Relaxed surfaces of Ni3GeGa2Si3 (Cmce)

Miller indices refer to the conventional cell with roughly a = 31.0 Å, b = 5.6 Å, c = 5.6 Å. A slab's termination, or an adsorbate's site, needn't be the most stable one. Unless it was free, the lattice is the bulk crystal's, which may come from another functional.

A (111) slab (24 Ga, 12 Ge, 36 Ni and 36 Si atoms), relaxed in r2SCAN:
108
Lattice="7.8415 0 0 1.9605 15.9034 0 0 0 25.6591" pbc="T T F"
Ge 1.973 15.254 6.741
Ga 3.916 4.575 7.299
Ga 7.847 4.558 7.33
Si 7.831 1.822 7.401
Si 3.926 1.963 7.55
Ni 1.948 3.134 7.535
Ni 5.888 3.166 7.534
Ni 5.885 5.877 7.834
Ge 7.63 14.86 7.778
Ni 1.959 5.859 7.867
Si 3.918 7.192 8.047
Si 7.85 7.187 8.031
Ga 3.316 9.732 8.063
Ga 8.434 9.759 8.06
Si 3.932 12.243 8.64
Si 7.862 12.233 8.621
Ni 5.922 13.55 8.822
Ni 1.951 13.597 8.77
Ni 3.978 0.27 9.071
Ni 7.813 0.253 9.158
Si 1.941 1.542 9.182
Si 5.913 1.569 9.188
Ge 3.943 14.818 9.339
Ga 2.11 4.235 9.562
Ga 5.729 4.255 9.555
Si 5.893 6.91 9.84
Si 1.952 6.905 9.867
Ni 7.826 8.164 10.142
Ga 5.879 9.521 10.094
Ni 3.935 8.146 10.161
Ga 1.961 9.493 10.342
Ni 3.932 10.843 10.486
Ni 7.83 10.842 10.498
Si 1.95 12.111 10.519
Si 5.894 12.093 10.546
Ge 6.615 14.665 10.849
Ge 9.052 14.652 10.83
Si 3.95 1.312 11.166
Si 7.816 1.309 11.204
Ni 1.939 2.542 11.297
Ni 5.902 2.579 11.316
Ga 3.92 3.976 11.532
Ga 7.845 3.973 11.542
Ni 1.937 5.395 11.659
Ni 5.909 5.402 11.65
Si 3.922 6.626 11.876
Si 7.845 6.635 11.859
Ge 3.917 14.56 11.944
Ga 4.068 9.255 12.251
Ga 7.687 9.262 12.257
Si 3.925 11.916 12.517
Si 7.846 11.919 12.547
Ni 1.971 13.196 12.634
Ni 5.881 13.189 12.662
Ni 1.948 15.712 13.025
Ni 5.88 15.718 12.997
Si 1.954 1.085 13.112
Si 5.876 1.088 13.142
Ga 2.114 3.742 13.402
Ga 5.732 3.749 13.408
Ge 7.844 14.347 13.715
Si 1.955 6.369 13.8
Si 5.879 6.378 13.783
Ni 3.892 7.602 14.009
Ni 7.863 7.608 14
Ga 1.956 9.03 14.117
Ga 5.88 9.028 14.127
Ni 3.898 10.425 14.343
Ni 7.862 10.462 14.362
Si 1.984 11.695 14.456
Si 5.85 11.692 14.493
Ge 5.146 14.242 14.81
Ge 2.709 14.255 14.829
Si 3.907 0.91 15.113
Si 7.85 0.893 15.14
Ni 1.97 2.161 15.161
Ni 5.868 2.161 15.173
Ga 7.84 3.511 15.317
Ni 1.975 4.84 15.517
Ni 5.865 4.858 15.498
Ga 3.922 3.483 15.566
Si 3.908 6.093 15.819
Si 7.849 6.099 15.792
Ga 4.071 8.749 16.104
Ga 7.69 8.768 16.097
Ge 7.817 14.089 16.32
Si 3.888 11.435 16.471
Si 7.86 11.462 16.477
Ni 1.987 12.751 16.501
Ni 5.823 12.734 16.588
Ni 5.839 15.357 16.837
Ni 1.968 15.31 16.889
Si 1.938 0.771 17.039
Si 5.868 0.76 17.019
Ga 1.367 3.244 17.599
Ga 6.484 3.271 17.596
Si 1.951 5.817 17.628
Si 5.882 5.812 17.612
Ni 3.916 7.127 17.825
Ni 7.841 7.145 17.792
Ge 4.131 14.047 17.881
Ni 3.913 9.838 18.125
Ni 7.852 9.87 18.124
Si 5.875 11.04 18.11
Ga 1.954 8.445 18.33
Si 1.97 11.182 18.258
Ga 5.884 8.428 18.36
Ge 1.946 13.653 18.918

A (311) slab (24 Ga, 12 Ge, 36 Ni and 36 Si atoms), relaxed in r2SCAN:
108
Lattice="7.8415 0 0 -1.96 16.8423 0 0 0 25.0108" pbc="T T F"
Ge 5.905 14.922 6.779
Ga -0.666 9.258 7.036
Ga 4.539 9.3 7.047
Ge 3.723 14.319 7.725
Si 0.002 11.61 7.947
Si 3.933 11.61 7.947
Si -0.013 0.287 7.966
Si 1.961 6.058 8.11
Si 5.891 6.083 8.055
Si 3.921 0.402 8.168
Ni 1.949 1.528 8.43
Ni 5.884 1.552 8.433
Ga -0.002 2.938 8.399
Ni 3.916 7.244 8.395
Ni 0.016 7.252 8.388
Ni 1.997 12.816 8.432
Ni 5.859 12.89 8.39
Ga 3.92 2.937 8.496
Ga 1.97 8.623 8.505
Ni 1.948 4.106 9.21
Ni 5.896 4.118 9.208
Ge 0.018 13.899 9.238
Ni 2.017 15.269 9.272
Ga 5.881 8.335 9.412
Ni 0.027 9.771 9.424
Ni 5.855 15.251 9.376
Ni 3.902 9.775 9.455
Si -0.003 5.308 9.698
Si 3.929 5.3 9.696
Si 1.969 10.978 9.746
Si 5.88 10.994 9.678
Si -0.015 16.479 9.666
Si 3.948 16.503 9.68
Ge 2.7 13.397 10.645
Ge 5.129 13.393 10.626
Ga 1.88 2.185 10.657
Ga 5.947 2.197 10.656
Ga 0.301 7.794 10.696
Ga 3.634 7.793 10.711
Si 1.954 4.63 11.514
Si 5.89 4.645 11.518
Si 1.988 15.814 11.536
Si 0.027 10.32 11.64
Si 5.849 15.82 11.603
Si 3.905 10.325 11.686
Ge -0.006 13.042 11.674
Ni 1.956 0.161 11.931
Ni 5.875 0.195 11.96
Ni -0.002 5.793 12.023
Ni 3.926 5.785 12.022
Ni 5.899 11.548 12.001
Ni 1.956 11.551 12.06
Ga 5.88 7.251 12.204
Ga 3.912 1.53 12.406
Ga 1.967 7.098 12.605
Ga 0 1.376 12.807
Ni 1.954 2.843 12.989
Ni 5.882 2.835 12.988
Ni 1.964 13.919 12.951
Ni 5.863 13.922 13.009
Ni 0.005 8.433 13.051
Ni 3.924 8.467 13.08
Ge 3.926 12.428 13.337
Si 0.015 15.145 13.324
Si 5.912 9.65 13.408
Si 3.893 15.15 13.371
Si -0.01 3.983 13.493
Si 3.926 3.998 13.496
Si 1.932 9.656 13.474
Ga 2.246 0.835 14.299
Ga 5.579 0.834 14.315
Ga -0.067 6.431 14.355
Ga 4 6.443 14.354
Ge -1.209 12.077 14.385
Ge 1.22 12.073 14.366
Si 1.951 3.328 15.315
Si 5.883 3.32 15.312
Si -0.028 8.968 15.331
Si 3.935 8.991 15.345
Si 1.951 14.492 15.265
Si 5.881 14.476 15.333
Ga -0.001 0.293 15.599
Ni 5.906 10.219 15.635
Ni 0.018 15.695 15.556
Ni 3.893 15.699 15.586
Ni 1.903 10.201 15.739
Ni -0.016 4.51 15.802
Ni 3.932 4.522 15.801
Ge 3.902 11.571 15.773
Ga 3.91 0.005 16.506
Ga 1.96 5.691 16.515
Ni 1.964 1.384 16.616
Ni 5.864 1.376 16.623
Ga 5.882 5.69 16.612
Ni -0.004 7.076 16.578
Ni 3.931 7.1 16.58
Ni 5.903 12.581 16.621
Ni 1.923 12.654 16.579
Si 1.958 8.226 16.843
Si 3.919 2.57 16.901
Si -0.012 2.545 16.956
Si 5.893 8.341 17.045
Si -0.013 13.86 17.063
Si 3.918 13.86 17.063
Ge 0.197 11.151 17.286
Ga -0.619 16.17 17.964
Ga 4.586 16.212 17.975
Ge 5.857 10.549 18.232

A (601) slab (24 Ga, 12 Ge, 36 Ni and 36 Si atoms), relaxed in r2SCAN:
108
Lattice="5.545 0 0 -2.7725 22.9295 0 0 0 24.2198" pbc="T T F"
Ge 1.129 15.015 6.837
Ga 1.383 7.534 7.093
Ga 4.155 7.542 7.102
Ga -1.377 22.87 7.145
Ni 2.754 9.547 7.246
Si -1.315 11.413 7.25
Si 1.254 11.388 7.241
Ga 1.399 22.88 7.153
Ni 0.009 1.946 7.343
Ni 2.7 13.238 7.283
Ge -1.651 15.419 7.266
Ni 0.043 17.23 7.338
Si -1.445 19.117 7.32
Si 1.539 19.121 7.294
Si 1.513 3.786 7.362
Si 4.038 3.781 7.368
Ni -0.001 5.597 7.401
Ni 0.021 20.933 7.416
Ge 2.008 16.805 8.603
Ga 1.355 9.506 9.121
Ga 4.158 9.516 9.119
Si -1.392 13.396 9.067
Si 1.346 13.359 9.109
Ga 1.413 1.848 9.214
Ga 4.167 1.859 9.226
Si 1.398 5.695 9.199
Si 4.144 5.7 9.198
Ni -0.022 11.53 9.248
Ni 0.024 15.269 9.179
Si -1.389 20.985 9.213
Si 1.405 20.968 9.205
Ni 2.766 7.544 9.327
Ni 2.797 19.055 9.332
Ni 2.775 3.842 9.391
Ni 2.785 22.805 9.416
Ge -0.863 17.52 9.461
Ge 0.869 18.742 10.755
Ni 2.781 13.498 10.958
Si 1.385 15.344 11.04
Ni 0.002 5.807 11.091
Ga 1.41 11.481 11.116
Ga 4.114 11.471 11.116
Si -1.35 15.356 11.053
Ni 2.773 17.203 11.065
Si 1.405 0.002 11.247
Ga 1.348 3.8 11.247
Si 1.397 7.669 11.16
Si 4.145 7.67 11.153
Ni -0.004 9.513 11.169
Ni 0.011 21.017 11.164
Si 1.406 22.918 11.227
Ni 2.777 1.841 11.269
Ga 4.18 3.814 11.253
Ge -1.891 19.495 11.506
Ge 1.891 20.727 12.714
Ga -1.407 13.479 12.967
Ga 1.424 13.493 12.973
Ni -0.005 15.452 12.95
Si -1.406 17.304 12.992
Si 1.367 17.291 12.973
Ga 1.363 5.812 13.104
Ga 4.204 5.822 13.104
Ni 2.776 7.78 13.051
Si 1.375 9.624 13.06
Si 4.172 9.623 13.066
Ni 2.771 11.486 13.129
Ni -0.011 19.205 13.056
Ni 0 0.09 13.155
Si 1.387 1.949 13.179
Si 4.122 1.937 13.167
Ni -0.008 3.795 13.261
Ge -0.869 21.48 13.464
Ni -0.002 13.451 14.829
Ni 2.76 17.418 14.804
Ge 0.863 22.703 14.759
Ni 0.007 9.749 14.893
Ni 2.748 21.167 14.887
Ni 2.749 2.024 15.041
Ni 2.794 5.763 14.972
Si -1.372 11.593 15.021
Si 1.374 11.598 15.021
Ga -1.394 15.434 14.994
Ga 1.359 15.445 15.006
Si 1.389 19.237 15.006
Si -1.405 19.254 15.015
Si 1.427 3.934 15.111
Ga 1.418 7.787 15.099
Ga 4.159 7.777 15.101
Si 4.164 3.897 15.152
Ge 0.764 0.487 15.617
Ni 2.774 11.696 16.819
Ni -0.021 19.29 16.804
Ni 2.729 0.063 16.882
Ni 0.072 4.055 16.937
Si -1.266 13.512 16.852
Si 1.26 13.507 16.857
Ni 2.763 15.347 16.876
Si -1.539 21.102 16.926
Si 1.445 21.106 16.9
Ge 4.424 1.874 16.954
Si 1.518 5.905 16.979
Si 4.087 5.88 16.97
Ni 0.019 7.746 16.974
Ga 1.389 9.759 17.127
Ga 4.163 9.751 17.118
Ga -1.399 17.342 17.066
Ga 1.377 17.352 17.075
Ge 1.643 2.278 17.382

A (511) slab (32 Ga, 16 Ge, 48 Ni and 48 Si atoms), relaxed in r2SCAN with the first 62 atoms held:
144
Lattice="7.8415 0 0 1.961 18.5783 0 0 0 28.1482" pbc="T T F"
Ni 3.92 12.821 11.323
Ni 7.841 12.821 11.323
Si 3.933 1.875 11.428
Si 7.827 1.857 11.456
Si 1.971 13.911 11.986
Si 5.868 13.898 12.006
Ni 1.959 2.993 12.142
Ni 5.88 2.993 12.142
Ge 3.923 4.479 12.216
Ga 7.838 16.842 12.243
Ga 3.3 10.638 12.279
Ga 8.461 10.641 12.273
Si 5.897 7.372 12.539
Ni 1.96 18.362 12.457
Ni 5.88 18.362 12.457
Si 1.943 7.358 12.561
Si 1.976 0.838 13.096
Si 5.863 0.825 13.119
Ni 3.92 8.413 13.201
Ni 7.84 8.413 13.201
Ge 7.837 3.718 13.442
Ga 5.883 9.932 13.414
Ga 2.58 16.137 13.379
Ga 5.26 16.134 13.384
Ni 1.959 5.204 13.515
Ni 5.88 5.204 13.515
Si 3.908 12.864 13.672
Si 7.852 12.876 13.651
Si 3.933 6.339 14.201
Si 7.827 6.322 14.229
Ni 1.959 13.954 14.335
Ni 5.88 13.954 14.335
Ge 2.68 3.066 14.491
Ge 5.158 3.062 14.497
Ga 1.956 9.278 14.468
Ga 7.844 15.428 14.52
Ni 3.92 10.752 14.654
Ni 7.84 10.752 14.654
Si 1.973 18.384 14.759
Si 5.867 18.367 14.787
Si 1.947 11.83 15.337
Si 5.892 11.842 15.317
Ni 1.959 0.924 15.473
Ni 5.88 0.924 15.473
Ge 7.843 2.41 15.547
Ga 4.54 8.572 15.604
Ga 7.22 8.569 15.609
Ga 3.917 14.774 15.574
Ni 1.959 16.293 15.787
Ni 5.88 16.293 15.787
Si 1.976 5.303 15.869
Si 5.863 5.289 15.892
Si 3.903 17.334 16.449
Si 7.857 17.348 16.427
Ni 3.919 6.345 16.532
Ni 7.84 6.345 16.532
Ga 1.962 7.864 16.745
Ga 6.5 14.068 16.71
Ga 9.181 14.065 16.715
Ge 3.916 1.649 16.772
Ni 1.959 3.135 16.846
Ni 5.88 3.135 16.846
Si 3.951 16.945 7.275
Si 7.835 16.941 7.293
Ga 1.969 13.501 7.803
Ni 1.974 18.043 7.827
Ni 5.889 18.09 7.793
Ga 5.893 0.894 7.972
Ni 3.947 14.845 8.085
Ni 7.844 14.857 8.11
Ga 1.965 0.746 8.253
Si 3.925 3.974 8.31
Si 7.85 3.93 8.351
Si 5.887 15.927 8.633
Ge 7.857 6.552 8.678
Ga 4.311 12.561 8.705
Ga 7.451 12.585 8.717
Si 1.982 15.938 8.653
Ni 1.93 5.002 8.935
Ni 5.925 5.023 8.907
Ni 3.937 1.837 9.11
Ni 7.835 1.814 9.112
Si 5.895 9.392 9.431
Si 1.947 9.394 9.482
Si 1.964 2.869 9.779
Si 5.886 2.907 9.774
Ni 3.93 10.46 9.93
Ni 7.832 10.5 9.928
Ge 3.924 5.872 10.013
Ga 1.966 11.955 9.984
Ga 6.474 18.189 10.073
Ga 9.18 18.204 10.095
Ni 1.908 7.253 10.206
Ni 5.941 7.251 10.2
Si 3.938 14.889 10.331
Si 7.829 14.896 10.375
Si 3.925 8.342 10.851
Si 7.843 8.388 10.878
Ga 5.876 11.46 10.983
Ni 1.964 16.032 10.999
Ni 5.879 16.019 11.014
Ge 1.214 5.153 11.169
Ge 6.62 5.152 11.16
Ga 3.924 17.356 11.398
Si 3.921 10.819 17.026
Si 7.832 10.783 17.032
Si 3.902 4.283 17.535
Si 7.856 4.296 17.509
Ni 1.935 11.927 17.646
Ni 5.894 11.933 17.625
Ge 6.626 0.989 17.844
Ga 3.913 13.406 17.843
Ge 1.234 1.003 17.867
Ga 5.878 7.288 17.887
Ni 3.906 8.697 17.922
Ni 7.859 8.69 17.959
Si 1.944 16.315 18.128
Si 5.881 16.312 18.119
Si 1.97 9.79 18.599
Si 5.871 9.827 18.604
Ni 3.887 17.456 18.745
Ni 7.858 17.484 18.73
Ga 7.836 12.874 18.822
Ge 3.912 0.248 19.02
Ga 3.479 6.586 19.122
Ga 8.289 6.581 19.134
Ni 1.951 14.226 19.115
Ni 5.88 14.22 19.098
Si 5.878 3.194 19.247
Si 1.938 3.241 19.26
Si 3.927 15.321 19.721
Si 7.825 15.378 19.742
Ni 3.915 4.286 19.766
Ni 7.824 4.298 19.762
Ga 5.869 5.676 20.009
Ga 2.621 12.002 20.022
Ga 5.226 11.987 20.012
Ni 1.936 1.025 20.149
Ni 5.899 1.053 20.134
Ge 1.951 18.153 20.52
Si 3.892 2.232 20.699
Si 7.856 2.248 20.686
Ge 4.286 17.327 21.27
Ge 7.482 17.327 21.285

A (510) slab (24 Ga, 12 Ge, 36 Ni and 36 Si atoms), relaxed in r2SCAN:
108
Lattice="5.5446 0 0 0 21.0058 0 0 0 26.1127" pbc="T T F"
Ge 1.236 12.24 6.82
Ni 2.773 10.404 7.113
Si 1.229 8.676 7.182
Si 4.342 8.697 7.173
Ga 1.376 4.987 7.292
Ga 4.156 4.984 7.3
Ni 2.767 6.938 7.41
Ni 5.537 2.998 7.656
Si 1.494 1.166 7.854
Si 4.036 1.164 7.855
Ga 4.139 18.41 7.948
Ge 4.726 11.335 8.012
Ga 1.373 18.402 7.957
Ni 5.534 20.365 8.068
Ni 2.753 16.407 8.288
Si 1.29 14.537 8.368
Si 4.23 14.582 8.442
Ni 2.832 12.723 8.638
Si 1.352 7.059 9.213
Si 4.155 7.066 9.201
Ni 5.525 8.985 9.194
Ge 1.759 10.599 9.151
Ga 1.399 3.269 9.512
Ga 4.148 3.264 9.522
Ni 5.543 5.256 9.545
Ni 2.765 1.296 9.866
Si 1.387 20.434 9.868
Si 4.146 20.437 9.873
Ga 4.181 16.65 10.143
Ga 1.364 16.656 10.15
Ni 2.771 18.616 10.177
Ni 0.022 14.649 10.419
Ge 3.586 9.486 10.458
Si 1.435 12.833 10.52
Si 4.154 12.845 10.512
Ni 5.506 10.986 10.761
Ni 2.758 7.208 11.134
Si 4.157 5.312 11.347
Si 1.39 5.295 11.368
Ge 0.851 8.753 11.362
Ni 2.765 3.469 11.572
Ga 1.342 1.506 11.7
Ga 4.163 1.486 11.713
Ni 0.002 20.516 11.789
Si 1.4 18.669 12.016
Si 4.148 18.664 12.012
Ni 0.001 16.836 12.198
Ga 1.429 14.901 12.31
Ga 4.154 14.871 12.318
Ni 2.76 12.89 12.427
Si 4.147 11.055 12.641
Ge 4.645 7.631 12.674
Si 1.342 11.05 12.656
Ni 2.751 9.178 12.831
Ni 5.524 5.389 13.282
Ge 1.873 6.936 13.439
Si 1.374 3.512 13.472
Si 4.114 3.517 13.456
Ni 5.532 1.677 13.685
Ga 1.381 20.701 13.795
Ga 4.202 20.672 13.803
Ni 2.774 18.737 13.914
Si 1.376 16.909 14.1
Si 4.172 16.904 14.097
Ni 2.774 15.057 14.324
Ga 1.391 13.081 14.399
Ga 4.114 13.061 14.413
Ni 5.538 11.098 14.54
Si 4.162 9.272 14.745
Ge 3.623 5.814 14.75
Si 1.385 9.255 14.766
Ni 5.53 7.358 14.979
Ni 2.734 3.581 15.351
Si 1.382 1.721 15.601
Si 4.207 1.734 15.592
Ge 0.813 5.081 15.655
Ni 2.795 20.924 15.694
Ni 5.544 16.956 15.936
Ga 1.409 18.923 15.97
Ga 4.136 18.916 15.963
Ni 5.537 13.271 16.247
Si 1.374 15.136 16.24
Si 4.159 15.138 16.245
Ni 2.77 9.31 16.568
Ga 1.376 11.302 16.591
Ga 4.171 11.297 16.6
Ni 2.753 5.582 16.919
Si 1.382 7.501 16.912
Si 4.124 7.508 16.9
Ge 4.531 3.968 16.962
Ni 0.059 1.844 17.475
Si 4.062 0.03 17.744
Si 1.457 20.99 17.671
Ni 5.526 19.165 17.825
Ni 2.762 15.208 18.044
Ge 1.953 3.232 18.101
Ga 1.367 17.162 18.164
Ga 4.145 17.171 18.156
Si 1.264 13.403 18.257
Si 4.266 13.401 18.258
Ni 2.765 11.568 18.456
Ni 5.539 7.629 18.703
Ga 1.384 9.583 18.812
Ga 4.148 9.579 18.821
Si 1.57 5.87 18.94
Si 4.001 5.891 18.931
Ni 0 4.163 19
Ge 4.008 2.327 19.293

A (710) slab (24 Ga, 12 Ge, 36 Ni and 36 Si atoms), relaxed in r2SCAN:
108
Lattice="5.5446 0 0 0 25.0145 0 0 0 24.2054" pbc="T T F"
Ge 1.719 8.777 6.847
Ni 2.742 10.936 7.056
Si 1.2 12.648 7.077
Si 4.331 12.597 7.07
Ni 2.766 14.408 7.201
Ga 1.388 16.429 7.182
Ga 4.157 16.435 7.188
Ni 0.002 18.35 7.641
Si 1.496 20.183 7.756
Si 4.054 20.184 7.761
Ni 0.009 22.027 7.881
Ga 1.399 24.038 7.862
Ga 4.154 24.035 7.859
Ge 3.593 7.047 7.963
Ni 2.78 0.952 8.271
Si 1.309 2.771 8.311
Si 4.291 2.777 8.276
Ni 2.761 4.668 8.428
Ge 1.01 6.353 8.552
Ni 0.008 8.527 8.626
Si 4.21 10.455 8.712
Si 1.328 10.455 8.769
Ni 0.014 12.322 9.096
Ga 1.398 14.312 9.111
Ga 4.166 14.31 9.087
Ni 2.775 16.272 9.412
Si 1.404 18.124 9.427
Si 4.146 18.127 9.428
Ge 4.703 4.981 9.738
Ni 2.771 19.965 9.748
Ga 1.402 21.966 9.776
Ga 4.144 21.967 9.761
Si 4.184 0.77 10.04
Si 1.356 0.751 10.054
Ni 0 23.921 10.088
Ni 0.008 2.682 10.313
Ni 2.797 6.426 10.419
Si 1.373 8.26 10.499
Si 4.141 8.306 10.455
Ge 1.894 4.17 10.579
Ni 2.757 10.168 10.599
Ga 1.42 12.18 10.932
Ga 4.113 12.17 10.904
Ni 5.541 14.143 11.111
Si 1.391 15.995 11.224
Si 4.153 15.992 11.222
Ni 0.004 17.867 11.301
Ga 1.357 19.863 11.617
Ga 4.193 19.864 11.601
Ge 3.64 2.856 11.742
Ni 2.773 21.808 11.839
Ni 2.787 0.548 11.946
Si 1.41 23.668 11.922
Si 4.171 23.673 11.91
Ni 0.015 4.309 12.259
Si 1.399 6.199 12.295
Si 4.182 6.204 12.284
Ni 0 8.064 12.366
Ge 0.868 2.002 12.463
Ga 1.42 10.008 12.605
Ga 4.129 10.009 12.588
Ni 2.776 12.005 12.904
Si 1.381 13.88 12.984
Si 4.164 13.877 12.981
Ni 2.769 15.728 13.095
Ga 1.34 17.701 13.301
Ga 4.193 17.692 13.274
Ge 4.667 0.687 13.627
Ni 5.529 19.704 13.607
Si 4.145 21.612 13.707
Si 1.369 21.566 13.75
Ni 0.025 23.446 13.786
Ni 2.78 2.175 13.892
Ni 2.772 5.951 14.118
Si 1.412 4.087 14.165
Si 4.128 4.106 14.152
Ga 1.371 7.905 14.444
Ga 4.174 7.906 14.43
Ni 5.543 9.907 14.457
Ge 1.931 24.891 14.468
Si 1.373 11.745 14.777
Si 4.176 11.747 14.779
Ni 0.003 13.6 14.793
Ga 1.393 15.562 15.119
Ga 4.17 15.56 15.094
Ni 2.786 17.55 15.109
Si 4.1 19.417 15.437
Si 1.438 19.417 15.494
Ni 2.78 21.345 15.579
Ge 3.782 23.518 15.653
Ni 5.533 0.19 15.777
Si 1.518 2.08 15.93
Si 4.081 2.086 15.894
Ni 0.008 3.905 15.934
Ge 0.82 22.825 16.243
Ga 1.382 5.837 16.346
Ga 4.172 5.833 16.343
Ni 2.781 7.845 16.324
Si 1.282 9.688 16.444
Si 4.268 9.689 16.449
Ni 2.775 11.522 16.564
Ga 1.384 13.437 17.017
Ga 4.16 13.443 17.023
Ni 5.539 15.464 17.004
Si 3.972 17.224 17.128
Si 1.559 17.275 17.136
Ni 5.514 18.936 17.149
Ge 4.491 21.095 17.358

A (401) slab (24 Ga, 12 Ge, 36 Ni and 36 Si atoms), relaxed in r2SCAN with the first 40 atoms held:
108
Lattice="5.545 0 0 -2.7725 19.2885 0 0 0 27.6046" pbc="T T F"
Ni 2.772 4.15 11.541
Ga 4.6 5.801 11.542
Ni 0 13.815 11.527
Ge 3.646 12.246 11.556
Si -1.365 15.699 11.9
Si 1.407 15.696 11.896
Ni 0 7.997 12.227
Ga 1.827 6.303 12.256
Ni 0 17.504 12.323
Ga -1.827 19.198 12.293
Si 1.365 9.802 12.649
Si -1.407 9.805 12.653
Ga 3.718 0.412 13.007
Ni 0 2.062 13.008
Ni 0 11.686 13.023
Ge 1.899 13.256 12.993
Si 1.403 3.903 13.409
Si 4.176 3.903 13.409
Ni 0 5.744 13.81
Ga 3.718 7.395 13.811
Ge -0.874 13.839 13.824
Ni 2.772 15.409 13.795
Si -1.407 17.293 14.168
Si 1.365 17.29 14.165
Ga 0.945 7.897 14.525
Ni 2.772 9.591 14.495
Ga 1.827 1.504 14.562
Ni 2.772 19.098 14.591
Si -1.365 11.399 14.922
Si 1.407 11.396 14.918
Ga 4.6 2.005 15.276
Ni 2.772 3.656 15.277
Ni 2.772 13.28 15.291
Ge 0.874 14.849 15.262
Si 1.369 5.497 15.677
Si 4.142 5.497 15.677
Ni 2.772 7.338 16.078
Ga -0.945 8.989 16.079
Ge -1.899 15.433 16.093
Ni 0 17.003 16.063
Ge 4.008 9.249 6.737
Ga 4.167 3.08 7.088
Ni -0.001 11.064 7.191
Si -1.551 12.757 7.434
Si 1.572 12.751 7.415
Ga 1.668 3.295 7.559
Ni -0.019 5.047 7.816
Ni -0.02 14.45 7.841
Ga -1.448 16.361 7.777
Si 4.073 6.887 8.044
Ge 1.97 10.071 8.01
Ga 1.313 16.454 8.06
Si 1.434 6.803 8.155
Ni 0.085 8.644 8.499
Ni 2.789 18.286 8.513
Si 1.464 0.844 8.817
Si 4.116 0.799 8.808
Ni -0.023 2.62 9.219
Ge -0.997 10.664 9.219
Ga 3.823 4.394 9.356
Ni 2.748 12.244 9.395
Si -1.42 14.151 9.629
Si 1.386 14.154 9.606
Ga 1.021 4.79 9.935
Ni 2.806 6.492 10.046
Ni 2.783 15.931 10.092
Ga -1.113 17.75 10.123
Si 1.404 8.274 10.366
Si 4.228 8.283 10.353
Ge 0.829 11.614 10.642
Ga 1.688 18.069 10.603
Ni 2.767 0.523 10.775
Ni 2.749 10.102 10.769
Si 1.339 2.341 11.092
Si 4.167 2.323 11.117
Si -1.359 18.83 16.45
Si 1.463 18.821 16.472
Ga 1.694 9.487 16.653
Ni 2.811 1.321 16.769
Ni 0.001 11.187 16.766
Ga 1.115 3.042 16.978
Si -1.409 12.974 17.225
Si 1.367 12.965 17.205
Ni -0.015 14.871 17.426
Ga 3.887 3.369 17.464
Ni 0.004 5.113 17.457
Ge 1.845 16.413 17.556
Si 4.25 6.885 17.874
Si 1.336 6.889 18.012
Ni 0.027 8.868 18.332
Ni 2.865 18.461 18.309
Ni 2.871 8.627 18.506
Si 1.458 1.007 18.688
Ga -1.451 10.759 18.74
Ge -0.79 17.021 18.747
Si 4.062 0.919 18.794
Ni 2.741 12.713 19.016
Ni -0.025 2.752 19.063
Ga 1.45 10.716 19.344
Si -1.196 14.385 19.406
Si 1.218 14.391 19.386
Ga 1.458 4.56 19.518
Ni 2.777 16.062 19.627
Ni 2.825 6.483 19.747
Ga 4.259 4.63 19.869
Ge 1.225 17.839 20.049
Si -1.076 7.949 20.179
Si 1.344 8.242 20.321
